Relaxed surfaces of ScS6Ca5 (P-3m1)

Miller indices refer to the conventional cell with roughly a = 4.0 Å, c = 19.6 Å. A slab's termination, or an adsorbate's site, needn't be the most stable one. Unless it was free, the lattice is the bulk crystal's, which may come from another functional.

A (01-14) slab (20 Ca, 24 S and 4 Sc atoms), relaxed in r2SCAN:
48
Lattice="3.95 0 0 0 23.8354 0 0 0 23.6427" pbc="T T F"
S 0 3.979 7.417
Ca 1.975 1.939 7.518
S 0 8.049 7.489
S 0 23.742 7.452
Ca 1.975 6.008 7.552
Ca 1.975 10.074 7.635
S 0 12.121 7.573
Ca 1.975 14.13 7.747
S 0 16.218 7.721
Ca 1.975 21.758 7.727
S 0 19.75 7.798
Sc 1.975 18.027 8.091
S 1.975 1.931 10.289
Ca 0 3.947 10.272
S 1.975 5.969 10.344
Ca 0 23.749 10.292
Ca 0 7.989 10.351
S 1.975 10.012 10.424
Ca 0 12.032 10.441
S 1.975 14.047 10.51
Sc 0 19.928 10.507
S 1.975 21.741 10.481
Ca 0 16.051 10.553
S 1.975 18.088 10.573
Ca 1.975 1.893 13.09
S 0 3.897 13.133
Sc 1.975 21.851 13.135
S 0 23.692 13.07
Ca 1.975 5.913 13.202
S 0 7.932 13.219
S 0 20.039 13.161
Ca 1.975 9.955 13.292
S 0 11.975 13.299
Ca 1.975 13.997 13.371
S 0 16.013 13.354
Ca 1.975 18.031 13.35
Sc 0 23.753 15.551
S 1.975 22.029 15.844
S 1.975 1.726 15.922
Ca 0 3.814 15.896
Ca 0 20.022 15.916
Ca 0 7.87 16.008
S 1.975 5.823 16.07
Ca 0 11.936 16.09
Ca 0 16.005 16.125
S 1.975 9.895 16.153
S 1.975 13.965 16.226
S 1.975 18.037 16.191

A (01-14) slab with S4Sc2 beyond the crystal's formula (20 Ca, 28 S and 6 Sc atoms), relaxed in r2SCAN:
54
Lattice="3.95 0 0 0 23.8354 0 0 0 29.2446" pbc="T T F"
S 0 16.844 7.641
Sc 1.975 18.38 8
S 0 20.153 8.11
Ca 0 15.911 10.207
S 1.975 1.907 10.321
S 1.975 5.919 10.31
S 1.975 9.935 10.323
Ca 0 3.945 10.383
Ca 0 7.949 10.405
Ca 0 11.955 10.401
S 1.975 13.945 10.363
Ca 0 23.795 10.446
S 1.975 18.211 10.53
Sc 0 20.076 10.526
S 1.975 21.831 10.73
Ca 1.975 1.916 13.156
S 0 3.894 13.172
Ca 1.975 5.936 13.178
S 0 7.919 13.205
Ca 1.975 9.949 13.182
S 0 11.955 13.212
Ca 1.975 13.978 13.162
S 0 16.016 13.188
Ca 1.975 17.972 13.276
S 0 20.069 13.252
Sc 1.975 21.896 13.317
S 0 23.717 13.29
Sc 0 23.811 15.927
S 1.975 1.802 15.992
Ca 0 3.9 15.968
S 1.975 9.917 16.033
S 1.975 13.953 16.04
S 1.975 21.99 15.954
S 1.975 5.855 16.056
Ca 0 7.893 16.082
Ca 0 11.923 16.063
Ca 0 15.935 16.066
S 1.975 17.978 16.073
Ca 0 19.955 16.089
S 0 0.04 18.515
Sc 1.975 1.796 18.719
S 0 3.66 18.715
Ca 1.975 9.917 18.844
Ca 1.975 13.923 18.839
Ca 1.975 21.912 18.799
S 0 7.926 18.882
S 0 11.937 18.922
S 0 15.952 18.935
Ca 1.975 17.926 18.862
S 0 19.964 18.923
Ca 1.975 5.961 19.038
S 1.975 1.718 21.135
Sc 0 3.492 21.244
S 1.975 5.028 21.604

A (01-14) slab with Ca2S4Sc2 beyond the crystal's formula (17 Ca, 22 S and 5 Sc atoms), relaxed in r2SCAN:
44
Lattice="3.95 0 0 0 23.8354 0 0 0 26.4437" pbc="T T F"
Ca 1.975 14.47 7.621
S 0 16.438 7.728
S 0 19.873 8.025
Sc 1.975 18.313 8.133
S 1.975 1.907 10.238
Ca 0 3.931 10.344
S 1.975 5.937 10.309
Ca 0 7.943 10.43
S 1.975 9.943 10.373
Ca 0 11.919 10.352
S 1.975 14.036 10.358
Ca 0 23.754 10.405
Ca 0 16.075 10.527
S 1.975 18.139 10.618
Sc 0 20.032 10.577
S 1.975 21.791 10.602
Ca 1.975 1.882 13.054
S 0 3.894 13.132
Ca 1.975 5.917 13.167
S 0 7.919 13.249
Ca 1.975 9.954 13.222
S 0 11.989 13.195
S 0 20.046 13.236
Sc 1.975 21.872 13.222
S 0 23.697 13.208
Ca 1.975 13.991 13.276
S 0 16.014 13.312
Ca 1.975 18.026 13.39
S 1.975 1.769 15.825
S 1.975 21.952 15.842
Ca 0 3.833 15.917
Sc 0 23.711 15.867
Ca 0 11.965 16.013
Ca 0 19.989 16.039
S 1.975 5.872 16.086
Ca 0 7.989 16.092
S 1.975 9.965 16.071
S 1.975 13.971 16.135
Ca 0 15.977 16.099
S 1.975 18.001 16.205
Sc 1.975 1.595 18.311
S 0 0.035 18.419
S 0 3.47 18.715
Ca 1.975 5.438 18.822
